Relaxed structures: Cmcm Gd3NbO7(100) on Cc Cu2SiS3(010)

1 cell of Gd3NbO7(100) on 2 of Cu2SiS3(010), with [001] along [101]; the film is strained by −2.2% and −3.5% in the plane and +4.0% along its normal. The learned potential PET-MAD placed the film on the substrate, for up to three pairs of terminations. DFT then relaxed up to 6 Å on each side of the interface, with the rest of the substrate held and the rest of the film rigid, and the same atoms of each slab alone.

The interface (32 Cu, 30 Gd, 10 Nb, 70 O, 48 S and 16 Si atoms), relaxed in r2SCAN+rVV10:
206
Lattice="4.2906 5.9656 0 -8.2422 5.9656 0 0 0 56" pbc="T T F"
S 0.128 2.326 7.379
S -1.847 8.292 7.379
S -4.173 5.192 7.511
S 2.093 5.192 7.511
Si -4.512 3.282 8.226
Si 1.754 3.282 8.226
Cu -0.395 0.334 8.257
Cu -2.371 6.299 8.257
S -3.074 2.322 9.396
Cu -0.787 2.967 9.361
S -5.05 8.287 9.396
Cu -2.763 8.933 9.361
Cu -5.047 5.957 9.487
Cu 1.22 5.957 9.487
S -7.241 5.27 9.663
S -0.974 5.27 9.663
Cu -4.102 2.993 11.302
Cu -6.078 8.959 11.302
S 0.008 2.228 11.389
Si -8.145 6.096 11.352
Si -1.879 6.096 11.352
S -1.968 8.194 11.389
S -3.974 5.309 11.459
S 2.293 5.309 11.459
S -7.11 5.3 13.147
S -0.844 5.3 13.147
Si -5.024 6.106 13.245
Si 1.243 6.106 13.245
S -5.111 8.199 13.24
S 1.155 8.199 13.24
Cu -0.987 2.99 13.277
Cu -2.963 8.956 13.277
Cu -0.013 0.014 15.018
S -4.135 5.275 14.951
S 2.131 5.275 14.951
Cu -1.989 5.98 15.018
Cu -4.134 2.997 15.132
Cu 2.132 2.997 15.132
S -0.014 2.292 15.199
S -1.99 8.258 15.199
Si -0.903 3.124 16.904
S -0.99 5.216 16.909
Cu -5.108 5.973 16.873
Cu 1.159 5.973 16.873
Si -2.878 9.089 16.904
S -2.966 11.182 16.909
S -2.989 2.317 17.003
S -4.965 8.283 17.003
S 0.144 2.317 18.68
S -1.832 8.283 18.68
Cu 0.001 0.007 18.81
Si -4.036 3.124 18.779
Si 2.231 3.124 18.779
S -4.123 5.216 18.774
S 2.143 5.216 18.774
Cu -1.975 5.973 18.81
S -3.147 2.292 20.484
S -5.123 8.258 20.484
Cu -1.001 2.997 20.551
Cu -2.976 8.963 20.551
S -7.269 5.275 20.732
S -1.002 5.275 20.732
Cu -5.122 5.98 20.665
Cu 1.145 5.98 20.665
Si 0.085 0.141 22.438
S -0.002 2.234 22.443
Cu -4.12 2.99 22.406
Cu 2.146 2.99 22.406
Si -1.891 6.106 22.438
S -1.978 8.199 22.443
S -3.977 5.3 22.536
S 2.289 5.3 22.536
S -7.096 5.285 24.201
S -0.828 5.268 24.195
Cu -1.003 2.973 24.348
Si -5.016 6.131 24.292
Si 1.245 6.111 24.302
S -5.118 8.223 24.31
S 1.138 8.204 24.304
Cu -2.957 8.943 24.374
S -4.104 5.231 25.972
S 2.128 5.281 26.023
Cu -0.01 0.036 26.08
Cu -1.92 5.894 26.115
Cu 2.12 2.968 26.225
Cu 0.096 8.899 26.199
S -0.048 2.301 26.286
S -2.028 8.138 26.289
Cu -5.389 6.441 27.356
Cu 1.007 6.644 27.424
S -2.806 10.944 27.736
Si -1.032 3.161 27.96
S -0.749 5.283 27.988
Si -3.045 8.849 28.002
S -3.118 2.755 28.194
S -5.13 8.451 28.21
O -0.508 2.554 29.357
Gd -3.068 5.77 29.42
O -2.572 8.209 29.462
Gd -0.081 0.425 29.591
O -4.876 4.723 30.026
O -6.605 7.109 30.654
O -1.86 5.126 31.085
O -3.145 10.61 31.07
O 2.718 6.324 31.16
O -4.009 6.806 31.287
Nb -3.448 8.678 31.339
Gd -1.725 2.793 31.4
Nb -5.699 5.657 31.384
Gd 0.501 5.717 31.615
O 0.498 7.934 31.597
O 0.233 3.595 31.836
O -4.936 9.207 32.3
O -2.413 8.257 32.794
O -4.785 4.818 32.976
Gd 3.803 5.465 33.029
Gd -2.753 5.842 33.094
O -6.682 6.373 33.142
Gd 1.358 2.628 33.318
Gd -0.225 8.591 33.477
O -0.824 1.619 33.747
O 1.726 5.143 33.734
O -0.637 6.202 33.715
O -2.422 3.702 33.754
Gd -5.744 5.648 35.024
Nb -1.573 2.647 35.18
O 0.082 3.704 35.169
Nb 0.56 5.622 35.202
O -3.517 6.374 35.173
O 1.05 7.552 35.203
O -5.689 8.017 35.168
O -1.427 9.323 35.236
O -3.699 10.832 35.15
Gd -3.552 8.62 35.57
O -0.712 1.704 36.735
O -2.465 3.595 36.739
O 1.699 5.079 36.742
O -0.613 6.197 36.704
Gd 1.424 2.75 36.936
Gd -0.3 8.523 36.94
Gd 3.869 5.513 37.226
Gd -2.756 5.755 37.233
O -4.757 9.188 37.629
O -4.818 4.628 37.668
O -6.608 6.651 37.679
O -2.349 8.049 37.664
Gd -1.584 2.66 38.708
Gd 0.58 5.632 38.751
O 0.567 3.346 39.017
O -1.653 5.003 39.018
Nb -5.704 5.638 39.015
O 2.773 6.263 39.021
O 0.553 7.917 39.012
Nb -3.571 8.626 39.023
O -4.053 6.705 39.061
O -3.068 10.543 39.072
O -4.833 4.686 40.6
O -6.586 6.577 40.604
O -2.423 8.062 40.607
O -4.734 9.18 40.569
Gd 3.821 5.54 40.805
Gd -2.697 5.733 40.801
Gd 1.365 2.772 41.098
Gd -0.252 8.496 41.09
O -0.697 1.645 41.532
O -2.487 3.668 41.544
O 1.772 5.067 41.529
O -0.636 6.206 41.494
Gd -5.705 5.643 42.572
Gd -3.541 8.615 42.615
Nb -1.583 2.655 42.88
O 0.068 3.722 42.926
Nb 0.55 5.643 42.887
O -3.554 6.329 42.881
O 1.053 7.56 42.937
O -5.774 7.985 42.883
O -1.348 9.246 42.886
O -3.568 10.9 42.877
O -0.694 1.689 44.413
O -2.459 3.628 44.386
O 1.775 5.166 44.399
O -0.67 6.088 44.373
Gd 1.429 2.841 44.66
Gd -0.4 8.403 44.73
Gd 3.883 5.495 44.912
Gd -2.757 5.755 44.974
O -2.577 8.006 45.015
O -6.467 6.634 45.242
O -4.778 9.245 45.304
O -4.699 4.498 45.691
Gd -1.581 2.691 46.285
O 0.768 7.715 46.362
O 0.495 3.354 46.513
O -3.041 10.58 46.56
Gd 0.707 5.561 46.703
Nb -5.673 5.75 46.662
Nb -3.556 8.616 46.714
O -1.724 4.997 46.831
O 3.018 6.279 46.971
O -3.971 6.685 46.964
O -1.946 8.318 47.67
O -4.562 9.231 48.224
O -6.29 5.962 48.441
Gd -4.055 11.266 48.377
Gd -1.886 6.341 48.45
O 0.059 5.964 48.754

The strained slab of Cmcm Gd3NbO7(100) alone (30 Gd, 10 Nb and 70 O atoms), relaxed in r2SCAN+rVV10:
110
Lattice="4.2906 5.9656 0 -8.2422 5.9656 0 0 0 33.6" pbc="T T F"
O -1.17 2.23 6.871
Gd -0.227 0.457 7.25
Gd -3.049 6.061 7.317
O -3.089 8.241 7.355
O -4.716 4.744 7.688
O -6.492 6.958 7.932
O -1.737 5.274 8.748
Gd -1.836 2.82 8.831
O 2.767 6.334 8.949
O -3.13 10.601 8.865
Nb -5.722 5.633 9.018
Nb -3.54 8.688 9.135
O -4.05 6.758 9.2
O 0.441 7.862 9.266
O 0.154 3.477 9.458
Gd 0.539 5.656 9.491
O -5.115 9.27 9.91
O -4.833 4.76 10.659
O -6.654 6.466 10.703
O -2.508 8.263 10.651
Gd 3.819 5.469 10.788
Gd -2.761 5.799 10.877
Gd 1.266 2.68 11.101
Gd -0.253 8.565 11.185
O -2.433 3.657 11.487
O 1.716 5.11 11.48
O -0.639 6.18 11.466
O -0.753 1.534 11.67
Gd -5.749 5.653 12.671
Nb -1.595 2.648 12.945
O 0.049 3.731 12.94
O -3.526 6.343 12.915
O -5.694 8.015 12.891
O -3.664 10.834 12.879
Nb 0.561 5.634 12.992
O 1.019 7.56 12.951
O -1.398 9.333 12.982
Gd -3.528 8.61 13.281
O -0.713 1.701 14.498
O -2.465 3.592 14.503
O 1.698 5.077 14.506
O -0.614 6.194 14.468
Gd 1.424 2.747 14.7
Gd -0.301 8.52 14.704
Gd 3.868 5.511 14.989
Gd -2.756 5.753 14.997
O -4.819 4.625 15.431
O -6.609 6.649 15.443
O -2.349 8.047 15.428
O -4.757 9.186 15.393
Gd -1.584 2.657 16.471
Gd 0.58 5.63 16.514
O 0.567 3.344 16.78
O -1.653 5 16.782
Nb -5.705 5.635 16.779
O 2.773 6.26 16.785
O -4.054 6.702 16.825
O 0.552 7.915 16.776
Nb -3.571 8.623 16.786
O -3.068 10.54 16.836
O -4.735 9.177 18.333
O -4.834 4.684 18.363
O -6.586 6.575 18.367
O -2.423 8.059 18.371
Gd 3.821 5.538 18.569
Gd -2.697 5.73 18.564
Gd 1.365 2.77 18.861
Gd -0.253 8.494 18.854
O -0.697 1.643 19.296
O -2.488 3.666 19.307
O 1.772 5.064 19.292
O -0.636 6.203 19.257
Gd -5.705 5.64 20.336
Gd -3.542 8.613 20.379
Nb -1.583 2.652 20.644
O -3.554 6.327 20.645
O -5.774 7.983 20.647
O -1.348 9.243 20.65
O -3.569 10.898 20.641
O 0.067 3.719 20.689
Nb 0.55 5.641 20.651
O 1.053 7.557 20.7
O -2.459 3.625 22.15
O -0.67 6.085 22.137
O -0.695 1.686 22.177
O 1.775 5.164 22.163
Gd 1.429 2.838 22.424
Gd -0.4 8.401 22.494
Gd 3.882 5.492 22.675
Gd -2.757 5.753 22.738
O -2.577 8.004 22.778
O -6.467 6.631 23.005
O -4.778 9.242 23.068
O -4.7 4.496 23.455
Gd -1.581 2.688 24.049
O 0.768 7.712 24.125
O 0.495 3.352 24.277
O -3.042 10.577 24.324
Nb -5.673 5.748 24.426
Gd 0.707 5.558 24.467
Nb -3.557 8.613 24.478
O -1.724 4.994 24.595
O 3.018 6.276 24.735
O -3.971 6.682 24.728
O -1.947 8.316 25.434
O -4.562 9.229 25.987
Gd -4.056 11.264 26.141
O -6.29 5.959 26.204
Gd -1.887 6.339 26.214
O 0.058 5.962 26.518

The interface (32 Cu, 30 Gd, 10 Nb, 70 O, 48 S and 16 Si atoms), relaxed in r2SCAN+rVV10:
206
Lattice="4.2906 5.9656 0 -8.2422 5.9656 0 0 0 56" pbc="T T F"
S 0.128 2.326 7.492
S -1.847 8.292 7.492
S -4.173 5.192 7.624
S 2.093 5.192 7.624
Si -4.512 3.282 8.339
Si 1.754 3.282 8.339
Cu -0.395 0.334 8.37
Cu -2.371 6.299 8.37
S -3.074 2.322 9.509
Cu -0.787 2.967 9.474
S -5.05 8.287 9.509
Cu -2.763 8.933 9.474
Cu -5.047 5.957 9.6
Cu 1.22 5.957 9.6
S -7.241 5.27 9.776
S -0.974 5.27 9.776
Cu -4.102 2.993 11.415
Cu -6.078 8.959 11.415
S 0.008 2.228 11.502
Si -8.145 6.096 11.465
Si -1.879 6.096 11.465
S -1.968 8.194 11.502
S -3.974 5.309 11.572
S 2.293 5.309 11.572
S -7.11 5.3 13.26
S -0.844 5.3 13.26
Cu -0.987 2.99 13.39
Si -5.024 6.106 13.358
Si 1.243 6.106 13.358
S -5.111 8.199 13.353
S 1.155 8.199 13.353
Cu -2.963 8.956 13.39
Cu -0.013 0.014 15.131
S -4.135 5.275 15.064
S 2.131 5.275 15.064
Cu -1.989 5.98 15.131
Cu -4.134 2.997 15.245
Cu 2.132 2.997 15.245
S -0.014 2.292 15.312
S -1.99 8.258 15.312
Si -0.903 3.124 17.017
S -0.99 5.216 17.022
Cu -5.108 5.973 16.986
Cu 1.159 5.973 16.986
Si -2.878 9.089 17.017
S -2.966 11.182 17.022
S -2.989 2.317 17.116
S -4.965 8.283 17.116
S 0.144 2.317 18.793
S -1.832 8.283 18.793
Cu 0.001 0.007 18.923
Si -4.036 3.124 18.892
Si 2.231 3.124 18.892
S -4.123 5.216 18.887
S 2.143 5.216 18.887
Cu -1.975 5.973 18.923
S -3.147 2.292 20.597
S -5.123 8.258 20.597
Cu -1.001 2.997 20.664
Cu -2.976 8.963 20.664
S -7.269 5.275 20.845
S -1.002 5.275 20.845
Cu -5.122 5.98 20.778
Cu 1.145 5.98 20.778
Cu -4.12 2.99 22.519
Cu 2.146 2.99 22.519
Si 0.085 0.141 22.551
S -0.002 2.234 22.556
S -3.977 5.3 22.649
S 2.289 5.3 22.649
Si -1.891 6.106 22.551
S -1.978 8.199 22.556
S -0.828 5.291 24.32
S -3.062 2.219 24.361
S -7.133 5.33 24.357
Si -5.032 6.119 24.408
S -5.166 8.218 24.432
Cu -3.06 9.001 24.363
Si 1.267 6.092 24.464
Cu -0.913 2.96 24.555
S -4.119 5.274 26.084
Cu 0.123 8.947 26.149
S 2.164 5.242 26.178
Cu -1.989 6.094 26.163
Cu 0.029 0.047 26.317
S -2.018 8.355 26.252
Cu 2.053 2.927 26.357
S -0.085 2.281 26.55
Cu -5.545 6.197 27.549
S -0.896 5.165 27.892
Cu 1.239 6.259 27.974
S -4.869 8.254 28.149
Si -2.845 9.146 28.052
S -3.314 2.518 28.151
Si -1.315 3.067 28.182
S -3.094 11.23 28.314
O -0.632 2.715 29.633
Gd -2.639 6.536 29.609
Gd 1.462 3.659 29.656
O 1.765 5.799 29.926
O -2.596 4.591 30.491
O -0.792 6.97 30.511
O -5.753 8.77 31.327
Nb 0.701 6.387 31.41
Nb -1.55 3.524 31.533
O -5.647 4.182 31.478
O 0.198 4.413 31.46
O -3.538 7.167 31.523
O -2.858 2.167 31.592
O -7.821 5.752 31.726
Gd -3.451 9.523 31.813
Gd -5.716 6.36 31.857
O -0.621 2.571 33.119
Gd -4.462 3.268 33.07
O -2.373 4.353 33.087
O 1.744 5.808 33.073
O -0.465 6.957 33.114
Gd 1.44 3.555 33.252
Gd -2.603 6.557 33.532
Gd -0.45 0.393 33.6
O -4.763 5.445 33.879
O -6.464 7.37 33.891
O -2.305 8.9 33.857
O -4.655 9.891 33.883
Gd -1.537 3.441 35.142
Gd 0.599 6.442 35.12
O -3.741 2.796 35.265
O 0.665 4.126 35.32
O -7.277 5.345 35.343
O -1.592 5.736 35.325
O -3.971 7.488 35.337
O -1.519 1.163 35.395
Nb -5.608 6.39 35.355
Nb -3.479 9.4 35.365
O -4.748 5.464 36.887
O -6.5 7.355 36.891
O -2.337 8.84 36.894
O -4.649 9.957 36.856
Gd -0.384 0.352 37.092
Gd -2.611 6.51 37.088
Gd -4.457 3.308 37.378
Gd 1.451 3.55 37.385
O -0.611 2.423 37.82
O -2.402 4.446 37.831
O 1.858 5.844 37.816
O -0.55 6.983 37.781
Gd -5.619 6.421 38.86
Gd -3.456 9.393 38.903
O -3.152 2.372 39.224
Nb -1.498 3.433 39.167
O -5.553 4.058 39.173
O 0.153 4.5 39.213
O -7.773 5.712 39.164
Nb 0.636 6.421 39.175
O -3.468 7.107 39.169
O -5.689 8.763 39.17
O -0.528 6.975 40.721
O -0.627 2.482 40.752
O -2.379 4.372 40.756
O 1.784 5.857 40.759
Gd -4.505 3.335 40.957
Gd 1.51 3.528 40.953
Gd -0.336 0.325 41.242
Gd -2.67 6.533 41.25
O -4.671 9.966 41.646
O -4.733 5.406 41.684
O -6.523 7.429 41.696
O -2.264 8.827 41.681
Gd -1.498 3.438 42.724
Gd 0.666 6.41 42.767
O -1.432 1.075 43.038
O -3.652 2.729 43.029
O 0.653 4.124 43.033
O -1.567 5.78 43.035
Nb -5.619 6.416 43.032
Nb -3.485 9.404 43.039
O -7.273 5.355 43.089
O -3.968 7.483 43.078
O -4.725 5.422 44.546
O -2.252 8.88 44.536
O -6.509 7.385 44.571
O -4.687 9.938 44.553
Gd -0.373 0.357 44.811
Gd -2.427 6.375 44.866
Gd -4.333 3.224 45.076
O -2.227 4.143 45.207
O -0.247 6.898 45.211
Gd 1.443 3.556 45.431
O -0.469 2.164 46.1
O 2.182 5.844 46.105
Gd -5.499 6.443 46.423
Gd -3.464 9.283 46.422
O -3.471 7.143 46.553
O -0.005 4.629 46.807
O -7.601 5.588 46.816
O -3.193 2.395 46.936
O -5.583 8.657 46.941
O -5.512 4.063 47.015
Nb -1.607 3.654 47.146
Nb 0.413 6.457 47.15
Gd -0.873 0.728 47.843
O -2.83 4.683 48.107
O -0.949 7.285 48.119
Gd -4.401 3.263 48.521
O -1.059 2.694 48.652
O 1.498 6.242 48.656

The strained slab of Cmcm Gd3NbO7(100) alone (30 Gd, 10 Nb and 70 O atoms), relaxed in r2SCAN+rVV10:
110
Lattice="4.2906 5.9656 0 -8.2422 5.9656 0 0 0 32" pbc="T T F"
Gd -2.529 6.457 6.416
Gd 1.442 3.6 6.544
O -0.366 2.407 6.799
O -2.269 4.472 6.848
O 2.002 5.69 6.819
O -0.568 6.831 6.865
O -5.627 8.705 8.039
Nb -1.396 3.303 8.065
Nb 0.82 6.378 8.083
O -2.956 2.235 8.249
O -5.586 4.147 8.152
O 0.242 4.456 8.232
O -3.426 7.111 8.207
O -7.731 5.689 8.489
Gd -5.662 6.321 8.641
Gd -3.381 9.489 8.642
O -2.321 4.331 9.721
O -0.44 6.942 9.738
O -0.566 2.518 9.781
Gd -4.38 3.264 9.787
O 1.815 5.831 9.796
Gd 1.479 3.562 10.005
Gd -0.384 0.372 10.349
Gd -2.528 6.466 10.261
O -4.732 5.433 10.598
O -6.411 7.374 10.631
O -2.25 8.884 10.594
O -4.614 9.871 10.623
Gd -1.505 3.437 11.773
Gd 0.654 6.442 11.815
O -3.698 2.776 11.973
O 0.712 4.113 12.021
O -1.522 5.722 12.049
O -1.464 1.163 12.113
O -7.218 5.324 12.074
Nb -5.558 6.383 12.106
O -3.913 7.463 12.066
Nb -3.418 9.374 12.113
O -4.696 5.449 13.618
O -6.449 7.34 13.623
O -2.285 8.825 13.626
O -4.597 9.943 13.588
Gd -0.333 0.337 13.824
Gd -2.56 6.496 13.82
Gd -4.406 3.293 14.109
Gd 1.502 3.535 14.117
O 1.909 5.83 14.548
O -0.499 6.969 14.513
O -0.56 2.408 14.551
O -2.35 4.431 14.563
Gd -5.568 6.406 15.591
Gd -3.404 9.378 15.634
Nb -1.446 3.418 15.899
O -5.501 4.043 15.905
O 0.205 4.485 15.944
O -7.722 5.697 15.896
Nb 0.687 6.406 15.906
O -3.417 7.092 15.9
O -5.637 8.748 15.902
O -3.101 2.357 15.956
O -0.575 2.467 17.483
O -2.328 4.357 17.487
O 1.836 5.842 17.491
O -0.476 6.96 17.453
Gd -4.454 3.32 17.689
Gd 1.562 3.513 17.684
Gd -0.285 0.311 17.974
Gd -2.619 6.518 17.982
O -4.681 5.391 18.416
O -6.471 7.414 18.427
O -2.212 8.812 18.412
O -4.62 9.951 18.378
Gd -1.446 3.423 19.456
Gd 0.717 6.395 19.499
O -1.38 1.06 19.77
O -3.601 2.715 19.761
O 0.704 4.109 19.765
O -7.222 5.34 19.821
O -1.516 5.766 19.767
Nb -5.567 6.401 19.764
O -3.916 7.468 19.809
Nb -3.434 9.389 19.771
O -4.674 5.407 21.277
O -6.458 7.371 21.303
O -2.201 8.866 21.268
O -4.636 9.923 21.285
Gd -0.322 0.342 21.543
Gd -2.376 6.36 21.598
Gd -4.282 3.21 21.808
O -2.175 4.128 21.938
O -0.196 6.884 21.942
Gd 1.495 3.541 22.163
O -0.417 2.149 22.832
O 2.234 5.83 22.837
Gd -5.447 6.428 23.155
Gd -3.412 9.268 23.154
O -3.42 7.128 23.285
O 0.047 4.614 23.538
O -7.549 5.573 23.547
O -3.141 2.38 23.668
O -5.46 4.048 23.747
O -5.532 8.643 23.673
Nb -1.556 3.639 23.878
Nb 0.464 6.442 23.882
Gd -0.821 0.713 24.575
O -2.779 4.669 24.839
O -0.897 7.27 24.851
Gd -4.35 3.248 25.252
O -1.007 2.68 25.384
O 1.55 6.227 25.388

The interface (32 Cu, 30 Gd, 10 Nb, 70 O, 48 S and 16 Si atoms), relaxed in r2SCAN+rVV10:
206
Lattice="4.2906 5.9656 0 -8.2422 5.9656 0 0 0 56" pbc="T T F"
S 0.128 2.326 7.51
S -1.847 8.292 7.51
S -4.173 5.192 7.642
S 2.093 5.192 7.642
Cu -0.395 0.334 8.388
Si -4.512 3.282 8.357
Si 1.754 3.282 8.357
Cu -2.371 6.299 8.388
S -3.074 2.322 9.527
Cu -0.787 2.967 9.492
S -5.05 8.287 9.527
Cu -2.763 8.933 9.492
Cu -5.047 5.957 9.617
Cu 1.22 5.957 9.617
S -7.241 5.27 9.793
S -0.974 5.27 9.793
Cu -4.102 2.993 11.433
Cu -6.078 8.959 11.433
S 0.008 2.228 11.52
Si -8.145 6.096 11.483
Si -1.879 6.096 11.483
S -1.968 8.194 11.52
S -3.974 5.309 11.589
S 2.293 5.309 11.589
S -7.11 5.3 13.278
S -0.844 5.3 13.278
Cu -0.987 2.99 13.407
Si -5.024 6.106 13.376
Si 1.243 6.106 13.376
S -5.111 8.199 13.371
S 1.155 8.199 13.371
Cu -2.963 8.956 13.407
Cu -0.013 0.014 15.148
S -4.135 5.275 15.082
S 2.131 5.275 15.082
Cu -1.989 5.98 15.148
S -0.014 2.292 15.329
Cu -4.134 2.997 15.263
Cu 2.132 2.997 15.263
S -1.99 8.258 15.329
Si -0.903 3.124 17.035
S -0.99 5.216 17.04
Cu -5.108 5.973 17.004
Cu 1.159 5.973 17.004
Si -2.878 9.089 17.035
S -2.966 11.182 17.04
S -2.989 2.317 17.133
S -4.965 8.283 17.133
S 0.144 2.317 18.811
S -1.832 8.283 18.811
Cu 0.001 0.007 18.941
Si -4.036 3.124 18.91
Si 2.231 3.124 18.91
S -4.123 5.216 18.904
S 2.143 5.216 18.904
Cu -1.975 5.973 18.941
S -3.147 2.292 20.615
S -5.123 8.258 20.615
Cu -1.001 2.997 20.682
Cu -2.976 8.963 20.682
Cu -5.122 5.98 20.796
Cu 1.145 5.98 20.796
S -7.269 5.275 20.863
S -1.002 5.275 20.863
Cu -4.12 2.99 22.537
Cu 2.146 2.99 22.537
Si 0.085 0.141 22.568
S -0.002 2.234 22.573
Si -1.891 6.106 22.568
S -1.978 8.199 22.573
S -3.977 5.3 22.667
S 2.289 5.3 22.667
S -7.094 5.275 24.338
S -0.837 5.334 24.351
Si -5.012 6.112 24.438
Si 1.231 6.144 24.405
S -5.05 8.207 24.387
S 1.139 8.232 24.439
Cu -0.982 3.003 24.489
Cu -2.864 8.881 24.607
S -4.072 5.171 26.098
S 2.107 5.376 26.144
Cu 0.002 0.049 26.179
Cu 2.08 3.135 26.154
S -0.011 2.335 26.443
Cu 0.165 8.8 26.462
Cu -1.911 5.812 26.616
S -1.996 8.136 26.594
Si -1.474 3.575 27.322
Cu -5.513 6.166 27.42
Cu 0.79 6.412 27.657
S -5.135 8.267 27.973
S -3.073 11.148 28.066
Si -3.193 9.017 28.2
S -2.941 2.474 28.445
S -0.78 5.166 28.655
O -2.673 8.789 29.724
Gd 1.443 3.498 29.826
Gd -5.022 4.065 29.759
O 3.267 4.742 30.309
O -4.673 6.127 30.303
O 0.938 1.438 30.39
O -4.109 3.117 31.442
O 0.418 4.368 31.513
O -6.484 4.754 31.489
Nb -5.988 6.709 31.492
O -5.357 8.564 31.617
Nb -3.944 9.889 31.566
O -1.938 1.544 31.9
O -1.773 5.959 31.869
Gd -1.85 3.752 31.962
Gd 0.301 6.708 31.969
O -4.716 10.687 33.1
O -4.901 6.121 33.201
O -7.096 7.278 33.214
O -2.999 8.835 33.151
Gd -5.209 3.864 33.315
Gd 1.47 3.565 33.363
Gd -2.782 6.657 33.633
Gd -0.984 0.925 33.715
O -0.659 3.282 34.011
O -3.053 4.196 33.994
O 1.13 5.728 34.033
O -0.538 7.693 33.986
Gd -5.982 6.701 35.243
Gd -3.816 9.684 35.255
O -5.926 4.389 35.411
O -1.395 5.674 35.449
O -6.013 9.035 35.416
O -2.367 1.845 35.468
Nb -1.87 3.771 35.495
O -8.166 5.992 35.484
Nb 0.282 6.729 35.478
O -3.81 7.419 35.48
O -0.697 3.177 36.98
O -3.009 4.295 37.018
O 1.154 5.78 37.014
O -0.598 7.67 37.01
Gd -1.01 0.851 37.216
Gd -2.735 6.624 37.212
Gd 1.445 3.619 37.509
Gd -5.179 3.861 37.501
O -4.796 6.151 37.904
O -7.204 7.29 37.94
O -4.735 10.712 37.943
O -2.944 8.688 37.955
Gd -1.89 3.742 39.026
Gd 0.273 6.714 38.983
O -1.863 1.457 39.288
O -4.084 3.111 39.297
O 0.343 4.371 39.294
O -6.484 4.797 39.348
O -1.878 6.028 39.292
Nb -5.982 6.714 39.298
O -5.499 8.635 39.336
Nb -3.849 9.702 39.291
O -4.818 6.16 40.845
O -7.13 7.278 40.883
O -2.967 8.762 40.879
O -4.719 10.653 40.875
Gd 1.386 3.641 41.076
Gd -5.131 3.834 41.08
Gd -1.058 0.878 41.366
Gd -2.676 6.602 41.373
O -0.675 3.168 41.769
O -3.083 4.307 41.804
O 1.177 5.706 41.819
O -0.613 7.729 41.808
Gd -3.848 9.697 42.848
Gd -6.011 6.725 42.891
O 0.037 0.128 43.162
O -2.363 1.814 43.212
Nb -1.861 3.731 43.163
O -5.984 4.44 43.153
O -1.378 5.652 43.201
Nb 0.273 6.719 43.155
O -3.779 7.354 43.159
O -5.999 9.011 43.157
O -0.645 3.272 44.672
O -3.087 4.199 44.672
O 1.113 5.719 44.689
O -0.566 7.718 44.684
Gd -0.942 0.801 45.02
Gd -2.801 6.673 45.017
Gd 1.534 3.565 45.217
Gd -5.268 3.911 45.212
O -7.129 7.292 45.535
O -4.835 6.134 45.569
O -2.959 8.766 45.599
O -4.741 10.648 45.617
Gd -1.872 3.739 46.536
Gd 0.275 6.718 46.54
O -1.999 1.571 46.754
O -1.746 5.908 46.755
O -6.517 4.826 47.001
O -5.461 8.597 47.001
Nb -5.999 6.713 47.134
O -4.146 3.129 47.188
O 0.406 4.353 47.19
Nb -3.847 9.697 47.185
O -7.211 7.397 48.439
O -4.814 6.052 48.478
O -2.8 8.818 48.517
O -4.891 10.582 48.516
Gd 1.568 3.475 48.637
Gd -5.309 3.995 48.639

The strained slab of Cmcm Gd3NbO7(100) alone (30 Gd, 10 Nb and 70 O atoms), relaxed in r2SCAN+rVV10:
110
Lattice="4.2906 5.9656 0 -8.2422 5.9656 0 0 0 32" pbc="T T F"
Gd 1.591 3.516 6.576
Gd -5.279 3.991 6.575
O -4.734 6.074 6.889
O -7.189 7.396 6.884
O -2.797 8.779 6.861
O -4.846 10.662 6.864
O -4.105 3.121 8.06
O 0.417 4.383 8.062
Nb -5.963 6.737 8.144
Nb -3.82 9.721 8.121
O -6.49 4.85 8.284
O -5.44 8.624 8.285
O -1.934 1.554 8.522
O -1.753 5.953 8.52
Gd -1.846 3.754 8.688
Gd 0.302 6.735 8.683
O -4.846 6.179 9.834
O -7.085 7.294 9.832
O -2.944 8.82 9.813
O -4.695 10.619 9.815
Gd 1.503 3.599 10.034
Gd -5.189 3.908 10.033
Gd -0.947 0.842 10.322
Gd -2.74 6.667 10.32
O -0.649 3.296 10.656
O -3.039 4.212 10.66
O 1.113 5.744 10.663
O -0.51 7.728 10.661
Gd -5.964 6.736 11.916
Gd -3.821 9.721 11.867
O -2.333 1.837 12.109
O -5.913 4.426 12.067
O -1.361 5.674 12.109
O -8.136 6.034 12.14
O -3.791 7.444 12.137
O -6.017 9.045 12.069
Nb -1.837 3.753 12.166
Nb 0.3 6.737 12.159
O -0.673 3.191 13.64
O -2.985 4.309 13.678
O 1.179 5.793 13.674
O -0.574 7.684 13.67
Gd -0.986 0.865 13.875
Gd -2.711 6.638 13.871
Gd 1.47 3.633 14.168
Gd -5.155 3.874 14.161
O -4.772 6.165 14.564
O -7.179 7.304 14.599
O -2.92 8.702 14.614
O -4.71 10.725 14.603
Gd 0.298 6.728 15.643
Gd -1.866 3.755 15.686
O -1.839 1.471 15.948
O -4.06 3.125 15.957
O 0.367 4.385 15.954
O -6.46 4.811 16.007
O -1.853 6.042 15.952
Nb -5.957 6.728 15.958
O -5.475 8.649 15.996
Nb -3.824 9.716 15.95
O -4.794 6.174 17.504
O -7.106 7.291 17.542
O -2.942 8.776 17.539
O -4.695 10.667 17.535
Gd 1.411 3.655 17.736
Gd -5.107 3.848 17.74
Gd -1.034 0.892 18.026
Gd -2.651 6.616 18.033
O -0.65 3.182 18.429
O -3.058 4.321 18.464
O 1.201 5.719 18.479
O -0.589 7.743 18.468
Gd -3.824 9.711 19.508
Gd -5.987 6.738 19.55
O 0.061 0.142 19.821
Nb -1.836 3.745 19.823
O -5.96 4.453 19.812
Nb 0.297 6.733 19.815
O -3.754 7.368 19.818
O -5.974 9.024 19.817
O -2.339 1.828 19.872
O -1.354 5.666 19.861
O -0.621 3.286 21.332
O -3.062 4.213 21.331
O 1.138 5.733 21.348
O -0.542 7.732 21.343
Gd -0.918 0.815 21.68
Gd -2.776 6.687 21.676
Gd 1.559 3.579 21.877
Gd -5.244 3.924 21.871
O -4.811 6.147 22.228
O -7.104 7.306 22.195
O -2.935 8.78 22.258
O -4.717 10.661 22.276
Gd -1.848 3.752 23.195
Gd 0.3 6.731 23.2
O -1.975 1.584 23.414
O -1.722 5.921 23.414
O -6.492 4.84 23.66
O -5.437 8.611 23.661
O -4.121 3.143 23.848
O 0.43 4.367 23.849
Nb -5.975 6.727 23.794
Nb -3.823 9.71 23.845
O -4.79 6.066 25.138
O -7.187 7.411 25.098
O -2.776 8.832 25.177
O -4.867 10.596 25.175
Gd 1.593 3.489 25.296
Gd -5.284 4.009 25.299
